Relaxed surfaces of Zn8Al8BiAs7S8 (R3m)

Miller indices refer to the conventional cell with roughly a = 7.9 Å, c = 76.7 Å. A slab's termination, or an adsorbate's site, needn't be the most stable one. Unless it was free, the lattice is the bulk crystal's, which may come from another functional.

A (11-20) slab (48 Al, 42 As, 6 Bi, 48 S and 48 Zn atoms), relaxed in r2SCAN with the first 64 atoms held:
192
Lattice="13.7408 0 0 4.5803 25.5968 0 0 0 24.4842" pbc="T T F"
Al 8.078 15.84 11.197
Al 12.642 22.322 11.224
Zn 3.431 0.019 11.311
Zn 10.302 0.019 11.297
S 5.705 0.912 11.268
S 12.575 0.912 11.34
Al 5.715 3.215 11.287
Al 12.585 3.215 11.322
As 1.146 3.987 11.307
As 8.017 3.987 11.302
Zn 1.146 6.411 11.306
Zn 8.016 6.411 11.303
S 3.435 7.224 11.304
S 10.305 7.224 11.304
Al 3.437 9.53 11.301
Al 10.308 9.53 11.308
As 5.725 10.34 11.303
As 12.595 10.34 11.305
Zn 5.722 12.765 11.299
Zn 12.593 12.765 11.309
S 8.032 13.536 11.276
S 14.902 13.536 11.332
As 3.437 16.733 11.301
As 10.308 16.733 11.308
Zn 10.297 19.173 11.29
Zn 17.168 19.173 11.318
S 5.72 20.022 11.294
S 12.59 20.022 11.314
As 8.019 23.176 11.298
As 14.89 23.176 11.311
Al 14.948 15.84 11.412
Al 5.772 22.322 11.384
Zn 0.008 0.019 13.288
Zn 6.87 0.324 13.288
S 2.29 0.848 13.288
S 9.202 0.912 13.288
Al 2.29 3.171 13.288
Al 9.181 3.215 13.288
As 4.578 3.987 13.288
As 11.451 4.045 13.288
Zn 4.578 6.411 13.288
Zn 11.451 6.448 13.288
S 6.87 7.223 13.288
S 13.741 7.224 13.288
Al 6.87 9.537 13.288
Al 13.736 9.53 13.288
As 2.29 10.292 13.288
As 9.162 10.34 13.288
Zn 2.29 12.692 13.288
Zn 9.167 12.765 13.288
S 4.548 13.536 13.288
S 11.451 13.593 13.288
Al 4.456 15.84 13.288
Al 11.451 15.906 13.288
As 13.737 16.733 13.288
Bi 6.87 16.766 13.288
Zn 13.757 19.173 13.288
Zn 6.87 19.352 13.288
S 9.172 20.022 13.288
S 16.031 20.017 13.288
Al 9.068 22.322 13.288
Al 16.031 22.34 13.288
As 4.573 23.176 13.288
Bi 11.451 23.334 13.288
As 3.762 16.609 7.018
As 10.362 16.649 7.019
As 8.34 23.045 7.025
As 14.94 23.097 7.019
As 1.287 3.897 7.077
As 8.165 3.864 7.079
As 5.869 10.248 7.077
As 12.749 10.229 7.074
S 5.73 0.838 7.445
S 12.544 0.925 7.401
S 3.435 7.227 7.432
S 10.314 7.195 7.43
S 14.982 13.464 7.374
S 8.001 13.582 7.431
S 5.818 19.907 7.387
S 12.529 20.075 7.396
Al 15.41 15.646 7.606
Al 6.246 22.089 7.616
Al 8.278 15.78 7.73
Al 12.832 22.263 7.713
Al 6.072 3.011 7.819
Al 12.912 3.081 7.796
Al 3.779 9.394 7.817
Al 10.657 9.365 7.81
Zn 1.412 6.138 7.893
Zn 8.284 6.11 7.894
Zn 5.986 12.491 7.89
Zn 12.891 12.483 7.87
Zn 3.734 18.872 7.851
Zn 10.545 18.894 7.862
Zn 8.29 25.298 7.876
Zn 15.133 25.339 7.866
Al 2.239 3.211 9.225
Al 9.098 3.183 9.233
Al 6.806 9.55 9.226
Al 13.679 9.555 9.231
Al 4.54 15.929 9.236
Al 11.225 15.879 9.179
Bi 13.706 16.776 9.218
Al 15.822 22.339 9.177
Al 9.122 22.356 9.238
Bi 4.547 23.279 9.196
Zn 6.89 0.049 9.338
Zn 13.742 0.282 9.327
As 4.535 4.044 9.319
Zn 4.598 6.448 9.327
Zn 11.466 6.435 9.338
As 9.114 10.344 9.333
Zn 9.178 12.747 9.299
Zn 2.325 12.777 9.347
As 6.828 16.769 9.323
Zn 6.91 19.19 9.344
Zn 13.738 19.377 9.294
S 16.033 20.026 9.349
As 11.397 23.228 9.33
S 2.311 0.893 9.372
S 9.143 0.858 9.395
As 11.39 4.03 9.357
S 6.857 7.234 9.386
S 13.723 7.238 9.397
As 2.242 10.369 9.351
S 4.57 13.609 9.4
S 11.418 13.568 9.364
S 9.151 20.027 9.397
Zn 3.456 0.042 15.249
S 5.696 0.917 15.247
S 12.583 0.877 15.182
As 1.1 4.017 15.247
S 3.418 7.241 15.199
S 10.291 7.237 15.204
As 12.548 10.375 15.246
S 8.018 13.583 15.238
S 14.865 13.603 15.179
Zn 3.454 19.203 15.244
S 12.602 20.016 15.221
S 5.692 20.077 15.222
Zn 10.332 0.021 15.261
Al 12.532 3.2 15.342
As 7.972 4.016 15.257
Zn 1.163 6.427 15.25
Zn 8.037 6.426 15.257
As 5.685 10.381 15.254
Zn 5.753 12.796 15.263
Zn 12.614 12.788 15.253
As 3.346 16.777 15.253
As 10.317 16.756 15.288
Zn 10.343 19.187 15.276
As 7.93 23.214 15.264
As 14.89 23.192 15.279
Al 5.656 3.231 15.389
Al 10.245 9.55 15.367
Al 3.382 9.555 15.368
Al 14.795 15.929 15.398
Al 5.627 22.404 15.418
Al 8.039 15.897 15.542
Al 12.605 22.339 15.51
Zn 11.721 6.114 16.696
Zn 4.843 6.158 16.703
Zn 9.408 12.42 16.707
Zn 2.558 12.506 16.679
Al 4.937 15.794 16.743
Zn 7.131 18.895 16.679
Al 9.513 22.201 16.746
Zn 11.711 25.302 16.692
Al 9.51 2.996 16.766
Al 2.669 3.069 16.769
Al 7.223 9.377 16.773
Al 14.092 9.388 16.767
Zn 13.994 18.956 16.782
Zn 4.843 25.496 16.778
Al 11.741 15.708 16.898
Al 16.349 22.198 16.89
S 9.159 0.821 17.134
S 2.35 0.903 17.142
S 13.747 7.215 17.146
S 11.42 13.514 17.147
S 4.581 13.618 17.127
S 9.154 20.022 17.118
S 16.056 20.003 17.139
S 6.877 7.212 17.151
As 4.737 3.934 17.539
As 11.601 3.862 17.504
As 9.315 10.192 17.534
As 2.439 10.262 17.508
As 6.984 16.678 17.606
As 11.566 23.077 17.6
Bi 13.989 16.593 17.967
Bi 4.828 23.137 17.972

A (11-20) slab (48 Al, 42 As, 6 Bi, 48 S and 48 Zn atoms), relaxed in r2SCAN:
192
Lattice="13.7408 0 0 4.5803 25.5968 0 0 0 26.4319" pbc="T T F"
As 3.487 16.686 6.936
As 8.086 23.121 6.938
As 8.147 3.922 7.01
As 12.709 10.286 7.01
S 5.648 0.919 7.384
S 10.25 7.26 7.421
S 14.817 13.611 7.408
S 5.635 20.067 7.368
Al 6.051 22.208 7.647
Al 15.212 15.758 7.668
Al 6.113 3.032 7.756
Al 10.693 9.38 7.779
Zn 3.726 18.869 7.816
Zn 8.326 25.301 7.823
Zn 8.316 6.113 7.856
Zn 12.877 12.478 7.852
Bi 7.169 16.49 8.568
Bi 11.776 23.001 8.568
As 11.563 3.896 8.942
As 2.378 10.19 8.941
Al 4.594 15.839 9.021
Al 9.212 22.309 9.025
Al 9.256 3.192 9.134
Al 13.802 9.521 9.13
As 13.646 16.854 9.139
As 4.505 4.078 9.228
Zn 11.543 6.271 9.219
As 9.076 10.465 9.217
Zn 2.346 12.569 9.208
Zn 6.968 19.074 9.155
As 4.495 23.265 9.152
Zn 11.58 25.578 9.177
S 2.229 0.879 9.35
S 9.136 0.924 9.282
S 6.792 7.287 9.346
S 13.663 7.251 9.282
S 4.454 13.579 9.262
S 9.091 20.05 9.26
S 11.374 13.673 9.358
S 15.97 20.063 9.358
Al 2.417 3.073 9.767
Al 6.984 9.476 9.766
Zn 9.286 12.756 9.842
Al 11.577 15.863 9.789
Al 16.167 22.259 9.786
Zn 4.713 6.366 9.851
Zn 13.885 19.125 9.855
Zn 4.73 25.535 9.865
Al 12.361 3.325 11.094
Al 3.182 9.668 11.107
Al 14.97 15.873 11.092
Al 7.796 16.021 11.106
As 3.49 16.749 11.1
Al 5.834 22.292 11.094
Al 12.394 22.476 11.092
As 8.088 23.183 11.103
Zn 10.131 0.18 11.194
S 5.681 0.891 11.247
As 7.993 4.004 11.163
Zn 14.696 6.559 11.189
As 12.554 10.368 11.16
Zn 5.515 12.938 11.178
S 14.827 13.595 11.211
Zn 10.111 19.358 11.184
S 5.703 20.007 11.201
S 12.469 0.981 11.297
Al 5.715 3.184 11.279
As 0.969 4.101 11.289
S 3.296 7.323 11.332
S 10.227 7.275 11.255
Al 10.271 9.56 11.279
As 5.519 10.481 11.286
S 7.868 13.675 11.348
As 10.097 16.891 11.285
Zn 3.489 19.153 11.348
S 12.462 20.132 11.313
As 14.708 23.307 11.288
Zn 8.048 6.392 11.396
Zn 12.617 12.76 11.381
Zn 8.078 25.584 11.364
Zn 6.801 0.065 13.216
Zn 13.668 0.33 13.216
S 9.071 0.914 13.216
S 2.264 0.955 13.216
Al 9.069 3.235 13.216
Al 2.222 3.27 13.216
As 11.366 4.039 13.216
As 4.522 4.062 13.216
Zn 4.469 6.492 13.216
Zn 11.356 6.467 13.216
S 6.76 7.303 13.216
S 13.636 7.293 13.216
Al 6.742 9.621 13.216
Al 13.63 9.608 13.216
As 2.186 10.414 13.216
As 9.053 10.39 13.216
Zn 9.02 12.806 13.216
Zn 15.936 12.84 13.216
S 11.305 13.633 13.216
S 4.47 13.677 13.216
Al 11.22 15.947 13.216
Al 4.486 15.988 13.216
As 6.782 16.802 13.216
Bi 13.716 16.821 13.216
Zn 6.801 19.236 13.216
Zn 13.644 19.436 13.216
S 9.065 20.098 13.216
S 15.975 20.082 13.216
Al 9.086 22.415 13.216
Al 15.868 22.396 13.216
As 11.382 23.227 13.216
Bi 4.61 23.298 13.216
Zn 8.048 6.392 15.036
S 12.469 0.981 15.135
As 0.969 4.101 15.143
S 3.296 7.323 15.1
As 5.519 10.481 15.146
Zn 12.617 12.76 15.051
S 7.868 13.675 15.084
As 10.097 16.891 15.147
Zn 3.489 19.153 15.084
S 12.462 20.132 15.119
As 14.708 23.307 15.143
Zn 8.078 25.584 15.068
Zn 10.131 0.18 15.238
S 5.681 0.891 15.185
Al 5.715 3.184 15.153
Zn 14.696 6.559 15.243
S 10.227 7.275 15.177
Al 10.271 9.56 15.153
S 14.827 13.595 15.22
Zn 10.111 19.358 15.248
S 5.703 20.007 15.231
Al 12.361 3.325 15.338
As 7.993 4.004 15.269
Al 3.182 9.668 15.325
As 12.554 10.368 15.272
Zn 5.515 12.938 15.254
Al 14.97 15.873 15.34
Al 7.796 16.021 15.326
As 3.49 16.749 15.332
Al 5.834 22.292 15.338
Al 12.394 22.476 15.34
As 8.088 23.183 15.329
Zn 4.713 6.366 16.581
Zn 9.286 12.756 16.589
Al 11.577 15.863 16.643
Zn 13.885 19.125 16.577
Al 16.167 22.259 16.646
Zn 4.73 25.535 16.567
Al 2.417 3.073 16.665
Al 6.984 9.476 16.666
S 2.229 0.879 17.082
S 9.136 0.924 17.15
S 6.792 7.287 17.086
S 13.663 7.251 17.15
S 11.374 13.673 17.073
S 15.97 20.063 17.074
As 4.505 4.078 17.204
Zn 11.543 6.271 17.213
As 9.076 10.465 17.215
Zn 2.346 12.569 17.223
S 4.454 13.579 17.17
S 9.091 20.05 17.172
Al 9.256 3.192 17.298
Al 13.802 9.521 17.302
As 13.646 16.854 17.293
Zn 6.968 19.074 17.277
As 4.495 23.265 17.28
Zn 11.58 25.578 17.255
Al 4.594 15.839 17.411
Al 9.212 22.309 17.407
As 11.563 3.896 17.49
As 2.378 10.19 17.491
Bi 7.169 16.49 17.864
Bi 11.776 23.001 17.863
Zn 8.316 6.113 18.576
Zn 12.877 12.478 18.579
Zn 3.726 18.869 18.616
Zn 8.326 25.301 18.609
Al 6.113 3.032 18.676
Al 10.693 9.38 18.653
Al 15.212 15.758 18.764
Al 6.051 22.208 18.785
S 5.648 0.919 19.048
S 10.25 7.26 19.011
S 14.817 13.611 19.024
S 5.635 20.067 19.064
As 8.147 3.922 19.422
As 12.709 10.286 19.422
As 3.487 16.686 19.495
As 8.086 23.121 19.494

A (1 0 -1 16) slab (48 Al, 42 As, 6 Bi, 48 S and 48 Zn atoms), relaxed in r2SCAN with the first 64 atoms held:
192
Lattice="7.9333 0 0 0 44.6972 0 0 0 24.6559" pbc="T T F"
Zn 3.967 5.818 11.164
S 1.947 7.11 11.35
S 5.986 7.11 11.35
Zn 3.967 39.243 11.304
As 1.99 1.427 11.445
As 5.943 1.427 11.445
Zn 0 5.637 11.41
Al 0 11.211 11.406
As 1.986 12.608 11.439
As 5.948 12.608 11.439
Zn 0 16.815 11.422
Zn 3.967 16.835 11.39
S 1.983 18.217 11.41
S 5.95 18.217 11.41
Zn 0 39.128 11.441
S 1.973 40.571 11.413
S 5.96 40.571 11.413
Al 3.967 0.013 11.477
Al 0 0.078 11.544
Al 3.967 11.203 11.453
Al 0 22.358 11.489
Al 3.967 22.358 11.481
As 1.982 23.757 11.478
As 5.951 23.757 11.478
Zn 3.967 27.92 11.517
Zn 0 27.957 11.454
S 2.012 29.329 11.472
S 5.922 29.329 11.472
Al 3.967 33.515 11.505
As 1.987 34.926 11.482
As 5.947 34.926 11.482
Al 0 33.579 11.631
Bi 3.967 4.336 13.285
S 0 9.875 13.281
Al 1.903 2.781 13.432
Al 6.03 2.781 13.432
As 0 4.252 13.419
Zn 1.99 8.462 13.384
Zn 5.943 8.462 13.384
S 3.967 9.873 13.358
Al 2.001 14.053 13.39
Al 5.932 14.053 13.39
As 0 15.427 13.409
As 3.967 15.458 13.36
Zn 1.982 19.628 13.387
Zn 5.952 19.628 13.387
S 0 21.033 13.377
S 3.967 21.033 13.377
As 0 26.572 13.445
Zn 1.988 30.78 13.426
Zn 5.945 30.78 13.426
S 3.967 32.191 13.401
Bi 3.967 37.763 13.423
Zn 1.998 41.964 13.422
Zn 5.936 41.964 13.422
S 0 43.373 13.371
S 3.967 43.379 13.381
Al 1.98 25.168 13.453
Al 5.954 25.168 13.453
As 3.967 26.546 13.484
S 0 32.185 13.467
Al 1.876 36.242 13.491
Al 6.058 36.242 13.491
As 0 37.747 13.452
As 1.968 7.075 7.299
As 5.966 7.075 7.299
As 1.98 18.229 7.347
As 5.954 18.229 7.347
As 2.02 29.25 7.332
As 5.913 29.25 7.332
As 2.01 40.442 7.29
As 5.924 40.442 7.29
S 2.06 1.756 7.388
S 5.874 1.756 7.388
S 1.993 12.825 7.427
S 5.94 12.825 7.427
S 2.048 35.219 7.438
S 5.886 35.219 7.438
S 1.983 23.939 7.479
S 5.95 23.939 7.479
Zn 0 0.799 7.724
Zn 0 34.233 7.801
Zn 3.967 0.535 7.946
Al 3.967 5.943 7.931
Zn 0 11.758 7.916
Al 3.967 39.265 7.93
Al 0 5.931 8.005
Zn 3.967 11.726 7.953
Al 0 17.093 8.034
Al 3.967 17.1 8.022
Zn 0 22.855 7.994
Zn 3.967 22.855 7.994
Al 3.967 28.076 8.012
Zn 3.967 34.015 7.986
Al 0 39.384 8.023
Al 0 28.2 8.052
Bi 0 43.369 9.257
Zn 1.989 2.821 9.432
Zn 5.944 2.821 9.432
S 3.967 4.256 9.401
Al 1.968 8.418 9.381
Al 5.965 8.418 9.381
As 0 9.843 9.391
As 3.967 9.811 9.443
Zn 1.988 13.975 9.424
Zn 5.945 13.975 9.424
Al 1.981 19.538 9.446
Al 5.952 19.538 9.446
Al 2.101 30.545 9.441
Al 5.832 30.545 9.441
Bi 0 32.127 9.372
Al 2.083 41.774 9.379
Al 5.85 41.774 9.379
S 0 4.234 9.486
S 0 15.395 9.501
S 3.967 15.402 9.486
As 3.967 20.949 9.49
As 0 20.953 9.493
Zn 1.979 25.107 9.463
Zn 5.955 25.107 9.463
S 0 26.529 9.548
As 3.967 32.098 9.495
Zn 1.98 36.303 9.469
Zn 5.954 36.303 9.469
S 0 37.715 9.532
S 3.967 37.694 9.516
As 3.967 43.306 9.451
S 3.967 26.494 9.591
S 1.992 12.631 15.207
S 5.941 12.631 15.207
S 1.967 1.411 15.28
S 5.966 1.411 15.28
S 1.98 23.757 15.289
S 5.954 23.757 15.289
Zn 3.967 -0.002 15.419
Al 0 5.687 15.423
Zn 0 11.174 15.376
Zn 3.967 11.205 15.385
Al 0 16.842 15.408
Al 3.967 16.843 15.387
As 1.983 18.248 15.415
As 5.95 18.248 15.415
Zn 0 22.325 15.448
Zn 3.967 22.329 15.442
Al 0 27.984 15.446
S 1.955 34.883 15.359
S 5.978 34.883 15.359
Al 3.967 5.787 15.529
As 1.955 7.146 15.45
As 5.978 7.146 15.45
Al 3.967 27.981 15.466
As 1.985 29.391 15.452
As 5.948 29.391 15.452
Zn 3.967 33.467 15.48
Al 0 39.178 15.461
As 1.957 40.64 15.488
As 5.976 40.64 15.488
Zn 0 44.637 15.505
Zn 0 33.438 15.577
Al 3.967 39.278 15.612
Zn 1.998 3.222 16.69
Zn 5.935 3.222 16.69
Zn 1.981 14.371 16.69
Zn 5.952 14.371 16.69
Zn 2.003 36.718 16.746
Zn 5.93 36.718 16.746
Zn 1.985 25.519 16.751
Zn 5.948 25.519 16.751
Al 2.017 8.998 17.007
Al 5.916 8.998 17.007
Al 1.985 20.112 16.961
Al 5.948 20.112 16.961
Al 1.984 31.236 17.022
Al 5.949 31.236 17.022
Al 2.014 42.476 17.065
Al 5.919 42.476 17.065
S 0 4.25 17.232
S 0 15.414 17.236
S 3.967 15.418 17.214
S 3.967 4.266 17.289
S 0 26.567 17.28
S 3.967 26.563 17.299
S 0 37.75 17.271
S 3.967 37.758 17.377
As 3.967 10.211 17.584
As 0 21.276 17.631
As 3.967 21.283 17.627
As 3.967 43.703 17.615
As 0 32.368 17.746
As 3.967 32.423 17.664
Bi 0 10.399 17.992
Bi 0 43.838 18.113

A (0001) slab (32 Al, 28 As, 4 Bi, 32 S and 32 Zn atoms), relaxed in r2SCAN with the first 80 atoms held:
128
Lattice="7.9333 0 0 0 13.7408 0 0 0 40.0568" pbc="T T F"
Zn 1.976 1.141 13.673
Zn 5.957 1.141 13.673
Zn 3.967 4.588 13.673
Zn 1.99 8.012 13.673
Zn 5.943 8.012 13.673
Zn 0 11.459 13.673
Zn 0 4.58 13.978
Zn 3.967 11.451 13.978
S 0 0 14.502
S 3.967 6.87 14.502
S 3.967 0.042 14.566
S 2.019 3.414 14.566
S 5.914 3.414 14.566
S 0 6.912 14.566
S 1.947 10.285 14.566
S 5.986 10.285 14.566
Al 0 0 16.825
Al 3.967 6.87 16.825
Al 3.967 0.02 16.869
Al 2.001 3.425 16.869
Al 5.932 3.425 16.869
Al 0 6.891 16.869
Al 1.966 10.295 16.869
Al 5.968 10.295 16.869
As 0 2.287 17.641
As 1.986 5.727 17.641
As 5.948 5.727 17.641
As 3.967 9.158 17.641
As 1.981 12.597 17.641
As 5.952 12.597 17.641
As 3.967 2.29 17.698
As 0 9.161 17.698
Zn 0 2.288 20.064
Zn 3.967 2.29 20.102
Zn 1.985 5.726 20.064
Zn 5.948 5.726 20.064
Zn 0 9.161 20.102
Zn 3.967 9.159 20.064
Zn 1.982 12.597 20.064
Zn 5.952 12.597 20.064
S 1.983 1.145 20.877
S 5.95 1.145 20.877
S 0 4.58 20.877
S 3.967 4.58 20.877
S 1.983 8.015 20.877
S 5.95 8.015 20.877
S 0 11.451 20.877
S 3.967 11.451 20.877
Al 1.987 1.147 23.183
Al 5.946 1.147 23.183
Al 0 4.58 23.19
Al 3.967 4.576 23.183
Al 1.98 8.018 23.183
Al 5.954 8.018 23.183
Al 0 11.446 23.183
Al 3.967 11.451 23.19
As 0 0 23.946
As 3.967 6.87 23.946
As 3.967 0.001 23.994
As 1.984 3.435 23.994
As 5.949 3.435 23.994
As 0 6.872 23.994
As 1.982 10.305 23.994
As 5.951 10.305 23.994
Zn 0 0 26.346
Zn 3.967 6.87 26.346
Zn 3.967 0.006 26.419
Zn 1.988 3.432 26.419
Zn 5.945 3.432 26.419
Zn 0 6.876 26.419
Zn 1.978 10.303 26.419
Zn 5.955 10.303 26.419
S 0 2.258 27.19
S 3.967 2.29 27.247
S 2.012 5.742 27.19
S 5.922 5.742 27.19
S 3.967 9.128 27.19
S 0 9.161 27.247
S 1.955 12.612 27.19
S 5.978 12.612 27.19
Zn 4.012 6.925 7.857
Zn 7.683 13.514 7.853
Zn 2.262 1.289 7.978
S 0.048 2.032 7.976
S 2.004 5.812 8.014
S 5.963 5.755 8.025
Zn 7.922 6.956 7.999
S 3.928 9.174 8.047
Zn 5.965 10.181 8.022
S 1.871 12.706 7.989
S 4.141 2.38 8.055
S 0.073 9.223 8.113
S 5.739 12.454 8.062
Al 7.929 2.089 10.236
Al 4.019 2.309 10.24
Al 1.825 12.691 10.249
Al 2.098 5.742 10.293
Al 5.85 5.771 10.315
Al 3.94 9.024 10.335
Al 5.961 12.646 10.339
Al 0.024 9.189 10.408
As 5.934 1.146 11.248
As 2.032 1.171 11.237
As 3.977 4.556 11.245
As 5.965 8.023 11.248
As 7.897 11.472 11.246
Bi 0.006 4.513 11.329
As 1.962 7.978 11.254
Bi 3.871 11.442 11.372
Al 3.958 9.203 29.371
Al 0.017 2.287 29.458
Al 3.994 2.403 29.549
Al 2.152 5.714 29.531
Al 5.766 5.721 29.52
Al 1.838 12.525 29.507
Al 6.115 12.553 29.535
Al 7.928 9.249 29.64
As 2.044 1.098 30.23
As 5.938 1.137 30.289
As 2.031 8.008 30.393
As 5.891 8.012 30.389
As 3.961 4.55 30.636
As 0.011 11.441 30.644
Bi 7.9 4.62 30.897
Bi 3.973 11.48 30.962
Zn 3.964 8.729 31.791
Zn 6.963 2.134 32.258
Zn 1.193 1.313 32.486

A (11-23) slab (48 Al, 42 As, 6 Bi, 48 S and 48 Zn atoms), relaxed in r2SCAN with the first 72 atoms held:
192
Lattice="13.7408 0 0 -2.2901 25.9023 0 0 0 26.2227" pbc="T T F"
Zn 8.016 4.817 11.15
Zn 6.887 17.732 11.146
Zn 1.146 4.816 11.153
Zn 0 17.908 11.173
S 3.435 5.62 11.276
S 10.305 5.62 11.276
S 2.302 18.571 11.276
S 9.161 18.566 11.275
Al 3.437 7.899 11.625
Al 10.308 7.898 11.633
Al 2.198 20.844 11.628
Al 9.161 20.862 11.631
As 5.725 8.7 11.752
As 12.595 8.699 11.754
As 11.443 21.687 11.759
Bi 4.58 21.844 11.783
Zn 5.722 11.097 12.119
Zn 12.593 11.095 12.13
Zn 11.459 24.099 12.133
S 8.032 11.862 12.215
Zn 4.58 24.4 12.179
S 1.161 11.853 12.27
S 0 24.918 12.259
S 6.912 24.981 12.269
Al 8.078 14.151 12.489
Al 2.29 1.312 12.615
Al 9.181 1.355 12.622
As 4.578 2.118 12.74
As 11.451 2.175 12.749
Al 1.207 14.118 12.702
As 3.437 15.018 12.729
As 10.308 15.017 12.736
Zn 4.578 4.513 13.111
Zn 11.451 4.55 13.117
Zn 3.427 17.426 13.12
Zn 10.297 17.43 13.092
S 0 5.316 13.236
S 6.87 5.316 13.236
S -1.151 18.266 13.246
S 5.72 18.269 13.226
Al -1.099 20.553 13.509
Al -0.004 7.595 13.589
Al 6.87 7.602 13.59
As 2.29 8.349 13.706
As 9.162 8.396 13.713
Al 5.772 20.528 13.667
As 1.149 21.383 13.725
As 8.019 21.385 13.712
Zn 2.29 10.72 14.073
Zn 9.167 10.792 14.084
Zn 1.141 23.796 14.086
Zn 8.012 23.794 14.099
S 4.548 11.554 14.202
S 11.451 11.611 14.211
S 10.285 24.683 14.194
S 3.414 24.672 14.265
Al 5.715 1.048 14.599
Al 12.585 1.054 14.564
Al 4.456 13.83 14.555
Al 11.451 13.896 14.565
As 1.146 1.814 14.698
As 8.017 1.814 14.702
As -0.004 14.714 14.692
Bi 6.87 14.746 14.697
Zn 1.146 4.209 15.07
Zn 8.016 4.209 15.073
Zn 0.016 17.125 15.066
Zn 6.87 17.301 15.093
S 3.435 5.012 15.196
S 10.305 5.012 15.196
S 2.29 17.959 15.195
S 9.172 17.963 15.196
Bi -1.909 22.372 7.143
S 10.378 6.159 7.332
S 3.682 6.26 7.39
S 2.339 19.147 7.391
S 9.401 19.138 7.368
As 4.706 22.262 7.503
As 12.768 9.236 7.576
As 6.019 9.29 7.596
Al 9.631 21.303 8.03
Al 10.716 8.124 8.12
Al 3.958 8.358 8.165
Al 2.696 21.123 8.163
Zn 1.748 6.125 8.294
S 1.233 12.332 8.339
Zn 7.48 18.896 8.254
As 3.724 15.523 8.448
As 11.561 2.57 8.523
As 4.726 2.67 8.514
S 8.019 12.481 8.45
As 10.367 15.56 8.468
S 6.845 25.421 8.454
S 0.047 25.533 8.487
Zn -0.862 11.324 8.707
Zn 4.813 24.299 8.742
Zn -2.04 24.491 8.698
Zn 6.01 11.351 8.767
Al 1.669 14.45 8.868
Zn 10.996 4.854 9.034
Zn 3.012 17.772 9.015
Al 9.495 1.61 9.122
Al 8.316 14.595 9.063
Al 2.684 1.707 9.165
Zn 4.769 4.95 9.292
Zn 10.486 17.855 9.271
S -0.06 5.908 9.447
S 6.889 5.861 9.413
S -1.172 18.863 9.417
S 5.684 18.857 9.428
Al 5.724 21.228 9.439
Al 6.864 8.106 9.606
Al -0.086 8.252 9.594
Al -1.207 21.115 9.567
As 8.061 21.964 9.749
As 2.28 8.984 9.783
As 9.161 8.956 9.781
As 1.091 21.975 9.786
Zn 9.21 11.326 10.114
Zn 2.325 11.388 10.177
Zn 1.178 24.36 10.174
Zn 8.047 24.38 10.163
S 4.56 12.234 10.392
S 11.42 12.187 10.352
S 10.28 25.241 10.411
S 3.394 25.284 10.359
Al 5.656 1.702 10.531
Al 11.234 14.51 10.485
Al 4.505 14.569 10.535
Al 12.501 1.678 10.565
Bi -0.012 15.358 10.655
As 1.087 2.437 10.802
As 7.98 2.428 10.788
As 6.815 15.349 10.764
Al 3.395 7.304 15.632
Al 10.22 7.306 15.662
As 5.693 8.133 15.676
As 12.536 8.152 15.65
Al 8.965 20.244 15.67
Al 2.227 20.267 15.656
As 4.526 21.124 15.687
Bi 11.428 21.165 15.829
Zn 5.744 10.52 16.014
Zn 12.623 10.565 16.038
Zn 4.606 23.549 16.045
S 8.017 11.303 16.143
S 1.133 11.369 16.054
Zn 11.441 23.755 16.058
S 0.008 24.367 16.145
S 6.86 24.357 16.078
Zn 11.65 3.814 16.526
Zn 4.975 3.865 16.523
Zn 3.64 16.706 16.495
Zn 10.704 16.759 16.531
Al 2.307 0.728 16.594
Al 8.961 0.752 16.743
As 11.373 1.496 16.689
As 3.333 14.379 16.691
As 4.604 1.532 16.763
Al 8.109 13.532 16.758
Al 0.935 13.657 16.758
As 10.401 14.389 16.763
Al 7.244 6.953 17.035
S 6.968 4.747 17.132
S -0.067 4.885 17.082
Al 0.419 7.202 17.066
S 5.625 17.826 17.126
S -0.995 17.58 17.157
Al -0.618 19.782 17.231
Al 6.034 20.156 17.209
Zn 9.452 9.959 17.413
Zn 2.495 10.103 17.423
Zn 1.424 22.958 17.427
Zn 8.206 23.062 17.446
As 9.333 7.634 17.91
As 2.523 7.738 17.916
S 4.592 10.974 18.026
S 11.44 10.958 18.011
Al 4.921 13.151 17.992
Zn 6.476 15.929 17.996
As 1.475 20.611 17.954
As 8.164 20.699 17.981
S 3.417 23.977 18.016
Al 6.242 0.265 18.082
Al 12.903 0.293 18.053
Zn 0.732 3.071 18.106
S 10.26 24.032 18.102
Al 11.962 13.151 18.218
As 1.306 1 18.883
As 8.22 1.033 18.945
As 6.996 13.902 18.965
Bi 0.39 13.947 19.352
